Relaxed structures from a DFT study of Te on As's site at the coherent twin boundary on (111) in BAs (F-43m); a rotation twin

They can include metastable forms, forms that only their symmetry keeps from distorting, and reference structures, such as a clean host or a free molecule. Many lattices were held, and may come from another functional. Learned potentials proposed many of the starting structures, and made any amorphous part.

A periodic cell with the fault and a point defect at one site (143 As, 144 B and 1 Te atoms, charge +1), relaxed in r2SCAN:
288
Lattice="10.1538 -5.8623 0 0 11.7246 0 0 0 33.2042" pbc="T T T"
As 5.075 -2.931 2.043
As 8.461 -2.932 2.043
As 3.385 -0.001 2.043
As 6.769 -0.001 2.046
As 1.693 2.931 2.043
As 5.079 2.931 2.043
As 8.461 2.929 2.043
As 0 5.859 2.042
As 3.384 5.861 2.046
As 6.768 5.862 2.043
As 1.692 8.791 2.043
As 0 11.724 2.044
B 6.767 -3.908 2.73
B 1.693 -0.978 2.732
B 5.077 -0.978 2.735
B 8.462 -0.978 2.735
B 0 1.954 2.732
B 3.387 1.955 2.73
B 6.77 1.953 2.736
B 1.692 4.884 2.735
B 5.077 4.885 2.736
B 8.461 4.884 2.732
B 0 7.812 2.73
B 3.384 7.816 2.735
As 6.763 -3.905 4.799
As 1.695 -0.979 4.802
As 5.077 -0.977 4.807
As 8.461 -0.978 4.807
As 0 1.957 4.801
As 3.391 1.957 4.799
As 6.77 1.953 4.808
As 1.693 4.884 4.807
As 5.077 4.885 4.808
As 8.459 4.883 4.802
As 0 7.808 4.799
As 3.384 7.816 4.807
B 8.455 -4.882 5.478
B 3.385 -1.955 5.5
B 6.769 -1.954 5.498
B 1.699 0.981 5.479
B 5.078 0.977 5.499
B 8.462 0.975 5.499
B 0 3.908 5.5
B 3.386 3.908 5.498
B 6.769 3.907 5.5
B 1.693 6.838 5.498
B 5.076 6.839 5.498
B 0 9.762 5.479
As 8.439 -4.872 7.543
As 1.714 0.99 7.543
As 0 9.744 7.543
As 3.386 -1.955 7.572
As 6.766 -1.952 7.57
As 5.08 0.979 7.57
As 8.461 0.973 7.57
As 0 3.91 7.572
As 3.388 3.91 7.57
As 6.767 3.907 7.572
As 1.692 6.835 7.57
As 5.073 6.841 7.57
B 0 0 8.117
B 5.077 -2.931 8.269
B 8.46 -2.927 8.265
B 3.389 0 8.265
B 6.769 0 8.269
B 1.694 2.935 8.265
B 5.077 2.931 8.269
B 8.459 2.928 8.265
B 0 5.862 8.269
B 3.384 5.862 8.269
B 6.765 5.862 8.265
B 1.695 8.79 8.265
As 5.073 -2.929 10.364
As 8.443 -2.897 10.363
Te -0.001 0.001 10.361
As 3.422 0 10.363
As 6.769 0.001 10.365
As 5.08 2.934 10.364
As 8.442 2.9 10.363
As 1.71 2.965 10.363
As 0 5.859 10.364
As 3.384 5.863 10.365
As 6.731 5.862 10.363
As 1.712 8.762 10.363
B 8.34 -4.815 11.113
B 3.384 -1.954 11.071
B 6.753 -1.941 11.071
B 1.813 1.047 11.113
B 5.095 0.985 11.071
B 8.458 0.958 11.071
B -0.001 3.909 11.071
B 3.4 3.921 11.071
B 6.768 3.909 11.071
B 1.695 6.82 11.071
B 5.057 6.847 11.071
B -0.001 9.632 11.113
As 3.387 -1.955 13.14
As 6.765 -1.949 13.141
As 5.081 0.979 13.141
As 8.46 0.973 13.141
As -0.001 3.913 13.14
As 3.387 3.913 13.141
As 6.766 3.908 13.14
As 1.693 6.836 13.141
As 5.071 6.842 13.141
As 8.444 -4.875 13.17
As 1.709 0.988 13.17
As -0.001 9.753 13.17
B 6.753 -3.899 13.844
B 1.697 -0.979 13.831
B 5.075 -0.974 13.832
B 8.459 -0.978 13.832
B -0.001 1.962 13.831
B 3.399 1.964 13.844
B 6.771 1.954 13.832
B 1.693 4.885 13.832
B 5.077 4.889 13.832
B 8.455 4.883 13.831
B -0.001 7.8 13.844
B 3.381 7.817 13.832
As 6.763 -3.904 15.912
As 1.692 -0.976 15.906
As 5.076 -0.975 15.905
As 8.46 -0.976 15.905
As -0.001 1.956 15.906
As 3.389 1.959 15.912
As 6.769 1.955 15.905
As 1.692 4.886 15.905
As 5.077 4.887 15.905
As 8.46 4.886 15.906
As -0.001 7.811 15.912
As 3.383 7.817 15.905
B 5.072 -2.928 16.596
B 8.459 -2.929 16.594
B -0.001 0.001 16.592
B 3.385 0.002 16.594
B 6.768 0.001 16.593
B 10.153 -0.003 16.596
B 1.693 2.933 16.594
B 5.08 2.935 16.597
B 8.461 2.931 16.594
B 3.384 5.863 16.593
B 6.767 5.864 16.594
B 1.691 8.793 16.594
As 5.075 -2.929 18.667
As 8.461 -2.93 18.666
As -0.001 0.001 18.665
As 3.383 0.001 18.666
As 6.768 0.001 18.665
As 10.153 0 18.667
As 1.691 2.933 18.666
As 5.077 2.933 18.667
As 8.46 2.933 18.666
As 3.384 5.864 18.665
As 6.769 5.863 18.666
As 1.691 8.795 18.666
B 8.46 -4.884 19.353
B 3.383 -1.953 19.355
B 6.768 -1.953 19.353
B 10.153 -1.953 19.355
B 1.691 0.978 19.353
B 5.076 0.978 19.353
B 8.46 0.978 19.353
B 3.384 3.91 19.353
B 6.769 3.91 19.355
B 10.153 3.909 19.353
B 1.691 6.84 19.353
B 5.076 6.84 19.353
As 8.461 -4.884 21.425
As 3.384 -1.953 21.426
As 6.769 -1.953 21.425
As 1.691 0.978 21.425
As 5.076 0.978 21.425
As 8.461 0.978 21.425
As -0.001 3.909 21.426
As 3.384 3.909 21.425
As 6.769 3.909 21.426
As 1.692 6.84 21.425
As 5.076 6.84 21.425
As -0.001 9.771 21.425
B 6.768 -3.907 22.113
B 1.691 -0.976 22.113
B 5.076 -0.976 22.113
B 8.461 -0.976 22.113
B -0.001 1.955 22.113
B 3.384 1.955 22.113
B 6.768 1.955 22.113
B 1.691 4.886 22.113
B 5.076 4.886 22.113
B 8.461 4.886 22.113
B -0.001 7.817 22.113
B 3.384 7.817 22.113
As 6.769 -3.908 24.183
As 1.692 -0.977 24.183
As 5.076 -0.977 24.183
As 8.461 -0.977 24.183
As -0.001 1.954 24.183
As 3.384 1.954 24.183
As 6.769 1.954 24.183
As 1.692 4.886 24.183
As 5.076 4.886 24.183
As 8.461 4.886 24.183
As 0 7.817 24.183
As 3.384 7.817 24.183
B 5.076 -2.931 24.873
B 8.461 -2.931 24.873
B -0.001 0 24.873
B 3.384 0 24.873
B 6.769 0 24.873
B 1.692 2.931 24.873
B 5.076 2.931 24.873
B 8.461 2.931 24.873
B -0.001 5.862 24.873
B 3.384 5.862 24.873
B 6.769 5.862 24.873
B 1.692 8.794 24.873
As 5.077 -2.932 26.965
As 8.461 -2.932 26.965
As 0 -0.001 26.965
As 3.384 0 26.965
As 6.769 -0.001 26.965
As 1.692 2.931 26.965
As 5.077 2.931 26.965
As 8.461 2.931 26.965
As 0 5.862 26.965
As 3.384 5.862 26.965
As 6.769 5.862 26.965
As 1.692 8.793 26.965
B 6.769 -3.909 27.659
B 1.692 -0.977 27.659
B 5.077 -0.977 27.659
B 8.461 -0.977 27.659
B 0 1.954 27.659
B 3.385 1.954 27.659
B 6.769 1.954 27.659
B 1.692 4.885 27.659
B 5.077 4.885 27.659
B 8.462 4.885 27.659
B 0 7.816 27.659
B 3.385 7.816 27.659
As 6.769 -3.909 29.727
As 1.692 -0.978 29.727
As 5.077 -0.978 29.727
As 8.461 -0.978 29.727
As 0 1.953 29.727
As 3.385 1.953 29.727
As 6.769 1.953 29.727
As 1.692 4.884 29.727
As 5.077 4.884 29.727
As 8.462 4.884 29.727
As 0 7.815 29.727
As 3.385 7.815 29.727
B 8.462 -4.886 30.416
B 3.385 -1.955 30.415
B 6.769 -1.955 30.416
B 1.693 0.976 30.416
B 5.077 0.976 30.416
B 8.462 0.976 30.416
B 0 3.907 30.415
B 3.385 3.907 30.416
B 6.77 3.907 30.415
B 1.693 6.838 30.416
B 5.077 6.838 30.416
B 0 9.77 30.416
As 6.769 -1.955 32.487
As 1.692 0.976 32.487
As 5.078 0.976 32.487
As 8.462 0.975 32.487
As 0 3.906 32.486
As 3.385 3.907 32.487
As 6.77 3.907 32.486
As 1.692 6.838 32.487
As 5.077 6.838 32.487
As 8.462 6.838 32.487
As 0 9.769 32.487
As 3.384 9.769 32.486
B 5.076 -2.932 33.176
B 8.462 -2.932 33.176
B 0 -0.001 33.177
B 3.385 -0.001 33.176
B 6.77 -0.001 33.178
B 1.693 2.93 33.176
B 5.078 2.931 33.176
B 8.462 2.93 33.176
B 0 5.86 33.176
B 3.385 5.861 33.178
B 6.769 5.861 33.176
B 1.693 8.792 33.176

A periodic cell with the fault and a point defect at one site (143 As, 144 B and 1 Te atoms, charge +1), relaxed in r2SCAN:
288
Lattice="10.1538 -5.8623 0 0 11.7246 0 0 0 33.2042" pbc="T T T"
As 8.455 -2.928 2.036
As 3.388 -0.003 2.039
As 6.769 0 2.045
As 1.692 2.934 2.039
As 5.084 2.934 2.036
As 8.462 2.93 2.044
As -0.001 5.861 2.045
As 3.385 5.861 2.044
As 6.769 5.862 2.044
As 10.151 5.86 2.039
As 1.692 8.785 2.036
As 5.076 8.792 2.044
B 6.768 -3.909 2.736
B 10.147 -3.905 2.716
B 5.078 -0.979 2.736
B 8.461 -0.977 2.736
B 3.392 1.957 2.716
B 6.77 1.953 2.736
B 1.692 4.886 2.736
B 5.077 4.885 2.736
B 8.46 4.884 2.736
B 0 7.815 2.736
B 3.385 7.815 2.736
B 1.692 10.739 2.716
As 10.13 -3.896 4.781
As 5.081 -0.981 4.809
As 8.459 -0.976 4.809
As 3.407 1.967 4.781
As 6.771 1.954 4.809
As 1.692 4.889 4.809
As 5.079 4.886 4.809
As 8.457 4.882 4.809
As -0.001 7.813 4.809
As 3.385 7.813 4.809
As 6.766 7.817 4.809
As 1.692 10.72 4.781
B 1.692 0.976 5.356
B 3.39 -1.956 5.502
B 6.771 -1.956 5.507
B 5.081 0.971 5.502
B 8.461 0.976 5.506
B 0.002 3.914 5.502
B 3.382 3.914 5.502
B 6.766 3.906 5.507
B 10.147 3.906 5.502
B 1.692 6.842 5.507
B 5.076 6.839 5.506
B 8.457 6.834 5.502
As 6.771 -1.956 7.579
As 10.132 -1.923 7.577
Te 1.691 0.977 7.577
As 5.114 0.979 7.577
As 8.461 0.977 7.578
As 3.405 3.939 7.577
As 6.766 3.906 7.579
As 10.136 3.874 7.577
As 1.692 6.842 7.579
As 5.076 6.839 7.578
As 8.423 6.841 7.577
As 3.4 9.736 7.577
B 8.46 -2.931 8.283
B 3.502 -0.069 8.324
B 6.787 -0.007 8.281
B 10.149 0.019 8.28
B 5.077 2.931 8.284
B 8.446 2.918 8.281
B 1.692 3.068 8.324
B 10.034 5.794 8.324
B 3.388 5.881 8.28
B 6.75 5.856 8.28
B 1.691 8.793 8.283
B 5.09 8.78 8.28
As 8.46 -2.931 10.377
As 3.404 -0.011 10.404
As 6.774 -0.002 10.375
As 10.151 0.006 10.374
As 5.077 2.932 10.377
As 8.456 2.927 10.375
As 1.691 2.954 10.403
As 3.385 5.868 10.375
As 6.763 5.861 10.375
As 10.133 5.851 10.404
As 1.691 8.793 10.377
As 5.08 8.789 10.375
B 6.768 -1.954 11.071
B 10.144 -1.945 11.078
B 1.691 0.977 11.057
B 5.088 0.981 11.079
B 8.46 0.977 11.073
B 3.392 3.917 11.079
B 6.768 3.908 11.071
B 10.149 3.896 11.079
B 1.691 6.84 11.071
B 5.076 6.839 11.073
B 8.448 6.843 11.079
B 3.387 9.759 11.078
As 6.768 -1.954 13.141
As 10.15 -1.95 13.145
As 1.692 0.978 13.136
As 5.081 0.979 13.146
As 8.461 0.978 13.141
As 3.387 3.912 13.146
As 6.768 3.909 13.141
As 10.152 3.905 13.146
As 1.691 6.84 13.14
As 5.076 6.84 13.141
As 8.456 6.841 13.146
As 3.385 9.767 13.145
B 6.766 -3.907 13.831
B 10.151 -3.907 13.826
B 5.077 -0.977 13.829
B 8.458 -0.975 13.831
B 3.385 1.955 13.826
B 6.771 1.956 13.832
B 10.153 1.952 13.831
B 1.691 4.887 13.829
B 5.078 4.887 13.831
B 8.46 4.885 13.83
B 3.384 7.814 13.831
B 1.691 10.747 13.826
As 6.768 -3.907 15.902
As 1.692 -0.975 15.899
As 5.077 -0.976 15.901
As 8.46 -0.975 15.902
As 0 1.955 15.9
As 3.384 1.955 15.9
As 6.769 1.956 15.903
As 1.692 4.887 15.901
As 5.077 4.887 15.902
As 8.461 4.886 15.901
As 0 7.817 15.902
As 3.384 7.816 15.902
B 5.076 -2.93 16.59
B 8.461 -2.93 16.588
B -0.001 0.001 16.588
B 3.384 0.001 16.588
B 6.768 0.001 16.59
B 1.692 2.932 16.588
B 5.076 2.932 16.588
B 8.461 2.932 16.59
B -0.001 5.863 16.59
B 3.384 5.863 16.59
B 6.769 5.864 16.59
B 1.692 8.794 16.588
As 5.077 -2.93 18.661
As 8.462 -2.931 18.66
As 0 0.001 18.66
As 3.385 0.001 18.66
As 6.769 0.001 18.662
As 1.692 2.932 18.66
As 5.077 2.932 18.66
As 8.462 2.932 18.661
As 0 5.863 18.662
As 3.385 5.863 18.662
As 6.77 5.863 18.661
As 1.693 8.794 18.66
B 8.462 -4.885 19.349
B 3.384 -1.953 19.349
B 6.769 -1.954 19.349
B 1.692 0.978 19.348
B 5.076 0.978 19.349
B 8.461 0.978 19.349
B 0 3.908 19.349
B 3.385 3.909 19.349
B 6.769 3.909 19.349
B 1.692 6.84 19.349
B 5.077 6.84 19.349
B 0 9.771 19.349
As 8.462 -4.885 21.421
As 3.385 -1.953 21.421
As 6.77 -1.953 21.421
As 1.693 0.978 21.42
As 5.077 0.978 21.421
As 8.462 0.978 21.421
As 0.001 3.909 21.421
As 3.385 3.909 21.421
As 6.77 3.909 21.421
As 1.693 6.84 21.421
As 5.077 6.84 21.421
As 0 9.771 21.421
B 6.77 -3.908 22.109
B 1.693 -0.976 22.109
B 5.077 -0.977 22.109
B 8.462 -0.977 22.109
B 0.001 1.955 22.109
B 3.385 1.955 22.109
B 6.769 1.955 22.109
B 1.693 4.886 22.109
B 5.077 4.886 22.109
B 8.462 4.886 22.109
B 0 7.817 22.109
B 3.385 7.817 22.109
As 6.77 -3.907 24.179
As 1.693 -0.977 24.179
As 5.078 -0.976 24.18
As 8.462 -0.977 24.179
As 0.001 1.955 24.179
As 3.385 1.955 24.179
As 6.77 1.955 24.179
As 1.693 4.886 24.179
As 5.078 4.886 24.179
As 8.462 4.886 24.18
As 0.001 7.817 24.179
As 3.385 7.817 24.179
B 5.077 -2.931 24.87
B 8.462 -2.931 24.87
B 0.001 0.001 24.869
B 3.385 0 24.869
B 6.77 0 24.869
B 1.693 2.932 24.869
B 5.078 2.932 24.87
B 8.462 2.932 24.87
B 0 5.863 24.869
B 3.385 5.863 24.869
B 6.77 5.863 24.869
B 1.693 8.794 24.87
As 5.077 -2.931 26.962
As 8.462 -2.931 26.962
As 0.001 0 26.962
As 3.385 0 26.962
As 6.77 0 26.962
As 1.693 2.931 26.962
As 5.077 2.931 26.963
As 8.462 2.931 26.962
As 0 5.863 26.962
As 3.385 5.863 26.962
As 6.77 5.863 26.962
As 1.693 8.794 26.963
B 6.77 -3.908 27.657
B 1.693 -0.977 27.657
B 5.077 -0.977 27.656
B 8.462 -0.977 27.657
B 0.001 1.954 27.657
B 3.385 1.954 27.657
B 6.77 1.954 27.657
B 1.693 4.885 27.656
B 5.078 4.886 27.657
B 8.462 4.886 27.656
B 0.001 7.816 27.657
B 3.385 7.816 27.657
As 6.769 -3.908 29.724
As 1.693 -0.977 29.724
As 5.077 -0.977 29.723
As 8.462 -0.977 29.724
As 0 1.954 29.724
As 3.385 1.954 29.724
As 6.77 1.954 29.725
As 1.693 4.885 29.723
As 5.077 4.886 29.724
As 8.462 4.886 29.723
As 0 7.816 29.724
As 3.385 7.816 29.725
B 8.462 -4.885 30.413
B 3.385 -1.954 30.413
B 6.769 -1.953 30.413
B 1.693 0.977 30.414
B 5.078 0.977 30.413
B 8.462 0.977 30.415
B 0 3.909 30.413
B 3.385 3.908 30.413
B 6.771 3.909 30.413
B 1.693 6.838 30.413
B 5.077 6.839 30.415
B 0 9.77 30.413
As 8.461 -4.885 32.484
As 6.768 -1.953 32.483
As 1.693 0.977 32.485
As 5.078 0.977 32.484
As 8.462 0.977 32.486
As 0 3.908 32.484
As 3.386 3.908 32.484
As 6.771 3.909 32.483
As 1.693 6.837 32.483
As 5.077 6.839 32.486
As 0 9.769 32.484
As 3.385 9.769 32.484
B 5.077 -2.932 33.176
B 8.459 -2.93 33.171
B 3.386 -0.001 33.173
B 6.77 0 33.177
B 1.693 2.932 33.173
B 5.08 2.932 33.171
B 8.462 2.931 33.176
B 0 5.862 33.177
B 3.385 5.862 33.176
B 6.77 5.862 33.176
B 1.693 8.79 33.171
B -0.001 11.724 33.173

A periodic cell with the fault and a point defect at one site (143 As, 144 B and 1 Te atoms, charge +1), relaxed in r2SCAN:
288
Lattice="10.1538 -5.8623 0 0 11.7246 0 0 0 33.2042" pbc="T T T"
As 5.076 -2.931 2.046
As 8.461 -2.931 2.046
As -0.001 0 2.046
As 3.384 0 2.046
As 6.769 0 2.046
As 1.692 2.931 2.046
As 5.077 2.931 2.046
As 8.461 2.931 2.046
As -0.001 5.862 2.046
As 3.384 5.862 2.046
As 6.769 5.862 2.046
As 1.692 8.793 2.046
B 6.768 -3.908 2.735
B 1.692 -0.978 2.735
B 5.077 -0.977 2.735
B 8.461 -0.977 2.735
B -0.001 1.954 2.735
B 3.385 1.954 2.735
B 6.77 1.954 2.735
B 1.692 4.885 2.735
B 5.077 4.885 2.735
B 8.461 4.885 2.736
B 0 7.815 2.735
B 3.384 7.816 2.735
As 6.767 -3.908 4.806
As 10.152 -3.908 4.806
As 5.077 -0.978 4.806
As 8.46 -0.977 4.806
As 3.385 1.954 4.806
As 6.77 1.954 4.806
As 1.692 4.885 4.806
As 5.078 4.886 4.806
As 8.461 4.885 4.806
As -0.001 7.815 4.806
As 3.384 7.815 4.806
As 1.691 10.746 4.806
B 8.459 -4.885 5.494
B 6.768 -1.954 5.498
B 10.152 -1.953 5.494
B 1.692 0.977 5.493
B 5.078 0.977 5.494
B 8.461 0.977 5.498
B 3.386 3.909 5.494
B 6.769 3.908 5.498
B 1.692 6.839 5.498
B 5.076 6.839 5.498
B -0.001 9.768 5.494
B 3.384 9.769 5.494
As 6.768 -1.954 7.569
As 10.149 -1.951 7.563
As 1.692 0.977 7.562
As 5.081 0.978 7.563
As 8.461 0.976 7.569
As 3.387 3.911 7.562
As 6.769 3.908 7.569
As 10.152 3.903 7.563
As 1.692 6.838 7.569
As 5.076 6.839 7.569
As 8.456 6.84 7.563
As 3.385 9.765 7.563
B 3.391 -0.004 8.242
B 1.692 2.939 8.242
B 10.147 5.858 8.242
B 8.461 -2.931 8.26
B 6.769 0 8.262
B 5.076 2.931 8.26
B 8.46 2.93 8.262
B -0.001 5.863 8.262
B 3.384 5.863 8.262
B 6.768 5.862 8.262
B 1.691 8.793 8.26
B 5.077 8.792 8.262
As 3.406 -0.013 10.33
As 1.692 2.956 10.33
As 10.131 5.849 10.33
As 8.457 -2.929 10.355
As 6.771 0 10.357
As 10.152 0.002 10.356
As 5.081 2.933 10.355
As 8.46 2.929 10.357
As 3.385 5.864 10.356
As 6.766 5.862 10.357
As 1.692 8.788 10.355
As 5.078 8.792 10.356
B 1.692 0.977 10.914
B 8.457 -4.88 11.055
B 6.766 -1.953 11.059
B 10.147 -1.954 11.055
B 5.08 0.982 11.055
B 8.461 0.977 11.06
B 3.391 3.908 11.055
B 6.771 3.909 11.059
B 1.692 6.836 11.059
B 5.076 6.839 11.06
B 0.002 9.764 11.055
B 3.381 9.764 11.055
As 6.766 -1.953 13.129
As 10.136 -1.921 13.128
Te 1.692 0.977 13.13
As 5.114 0.975 13.128
As 8.461 0.977 13.13
As 3.401 3.941 13.128
As 6.771 3.91 13.129
As 10.133 3.876 13.128
As 1.692 6.836 13.129
As 5.077 6.839 13.13
As 8.424 6.837 13.128
As 3.405 9.739 13.128
B 5.077 -0.978 13.832
B 8.446 -0.965 13.83
B 10.15 1.934 13.83
B 6.787 1.961 13.83
B 1.692 4.886 13.832
B 5.091 4.897 13.83
B 8.46 4.884 13.832
B 3.387 7.797 13.83
B 6.75 7.823 13.83
B 10.033 -3.839 13.875
B 3.504 2.023 13.875
B 1.692 10.608 13.875
As 10.136 -3.899 15.934
As 5.08 -0.979 15.903
As 8.458 -0.974 15.904
As 10.152 1.95 15.904
As 3.401 1.964 15.934
As 6.774 1.955 15.904
As 1.692 4.889 15.903
As 5.08 4.889 15.904
As 8.458 4.883 15.903
As 3.386 7.812 15.904
As 6.764 7.817 15.904
As 1.692 10.728 15.934
B 8.446 -2.923 16.607
B 3.39 -0.004 16.594
B 6.769 0.002 16.595
B 10.152 -0.002 16.595
B 1.692 2.938 16.594
B 5.092 2.94 16.607
B 8.463 2.93 16.595
B 3.386 5.861 16.595
B 6.769 5.864 16.595
B 10.147 5.859 16.594
B 1.692 8.776 16.607
B 5.074 8.793 16.595
As 5.076 -2.932 18.668
As 8.456 -2.928 18.676
As 3.385 -0.001 18.67
As 6.769 0.001 18.668
As 1.692 2.932 18.67
As 5.082 2.934 18.676
As 8.462 2.931 18.668
As -0.001 5.862 18.668
As 3.385 5.862 18.668
As 6.769 5.863 18.668
As 10.153 5.862 18.67
As 1.692 8.787 18.676
B 8.46 -4.885 19.357
B 6.765 -1.952 19.36
B 10.152 -1.953 19.357
B 1.692 0.977 19.355
B 5.078 0.978 19.357
B 8.461 0.977 19.356
B 3.386 3.909 19.357
B 6.772 3.91 19.36
B 1.692 6.835 19.36
B 5.077 6.839 19.356
B 0 9.769 19.357
B 3.384 9.769 19.357
As 8.462 -4.885 21.429
As 3.385 -1.954 21.429
As 6.768 -1.953 21.43
As 1.692 0.977 21.428
As 5.077 0.977 21.429
As 8.461 0.977 21.428
As 0 3.908 21.429
As 3.384 3.908 21.429
As 6.771 3.909 21.43
As 1.692 6.838 21.43
As 5.077 6.839 21.428
As 0 9.771 21.429
B 6.769 -3.908 22.116
B 1.692 -0.977 22.116
B 5.076 -0.977 22.117
B 8.461 -0.977 22.116
B 0 1.954 22.116
B 3.384 1.954 22.116
B 6.769 1.954 22.116
B 1.692 4.884 22.118
B 5.077 4.885 22.116
B 8.462 4.886 22.118
B 0 7.816 22.116
B 3.384 7.816 22.116
As 6.769 -3.908 24.186
As 1.692 -0.977 24.186
As 5.077 -0.977 24.187
As 8.462 -0.977 24.187
As 0 1.954 24.186
As 3.385 1.954 24.186
As 6.769 1.954 24.187
As 1.692 4.885 24.187
As 5.077 4.885 24.186
As 8.462 4.886 24.187
As 0 7.816 24.187
As 3.385 7.816 24.186
B 5.077 -2.931 24.876
B 8.461 -2.931 24.875
B 0 0 24.876
B 3.384 0 24.876
B 6.769 0 24.876
B 1.692 2.931 24.876
B 5.077 2.931 24.875
B 8.462 2.931 24.876
B 0 5.862 24.876
B 3.384 5.862 24.876
B 6.769 5.862 24.876
B 1.692 8.793 24.876
As 5.077 -2.931 26.968
As 8.461 -2.931 26.968
As 0 0 26.968
As 3.384 0 26.968
As 6.769 0 26.968
As 1.692 2.931 26.969
As 5.077 2.931 26.968
As 8.462 2.931 26.969
As 0 5.862 26.969
As 3.385 5.862 26.968
As 6.769 5.862 26.968
As 1.692 8.793 26.968
B 6.769 -3.908 27.662
B 1.692 -0.977 27.662
B 5.077 -0.977 27.662
B 8.462 -0.977 27.662
B 0 1.954 27.662
B 3.385 1.954 27.662
B 6.769 1.954 27.662
B 1.692 4.885 27.662
B 5.077 4.885 27.662
B 8.462 4.885 27.662
B 0 7.816 27.662
B 3.385 7.816 27.662
As 6.769 -3.908 29.73
As 1.692 -0.977 29.73
As 5.077 -0.977 29.73
As 8.461 -0.977 29.73
As 0 1.954 29.73
As 3.385 1.954 29.73
As 6.769 1.954 29.73
As 1.692 4.885 29.73
As 5.077 4.885 29.73
As 8.462 4.885 29.73
As 0 7.816 29.73
As 3.385 7.816 29.73
B 8.462 -4.885 30.418
B 3.385 -1.954 30.419
B 6.769 -1.954 30.418
B 1.692 0.977 30.418
B 5.077 0.977 30.418
B 8.462 0.977 30.418
B 0 3.908 30.419
B 3.385 3.908 30.418
B 6.769 3.908 30.418
B 1.692 6.839 30.418
B 5.077 6.839 30.418
B 0 9.77 30.419
As 8.461 -4.886 32.49
As 3.384 -1.954 32.49
As 6.769 -1.954 32.49
As 1.692 0.977 32.49
As 5.077 0.977 32.489
As 8.461 0.977 32.49
As 0 3.908 32.49
As 3.384 3.908 32.49
As 6.769 3.908 32.489
As 1.692 6.839 32.489
As 5.077 6.839 32.49
As 0 9.77 32.49
B 5.077 -2.931 33.179
B 8.461 -2.931 33.179
B 0 0 33.179
B 3.384 0 33.179
B 6.769 0 33.179
B 1.692 2.931 33.179
B 5.077 2.931 33.179
B 8.462 2.931 33.179
B 0 5.862 33.179
B 3.385 5.862 33.179
B 6.769 5.862 33.179
B 1.692 8.793 33.179
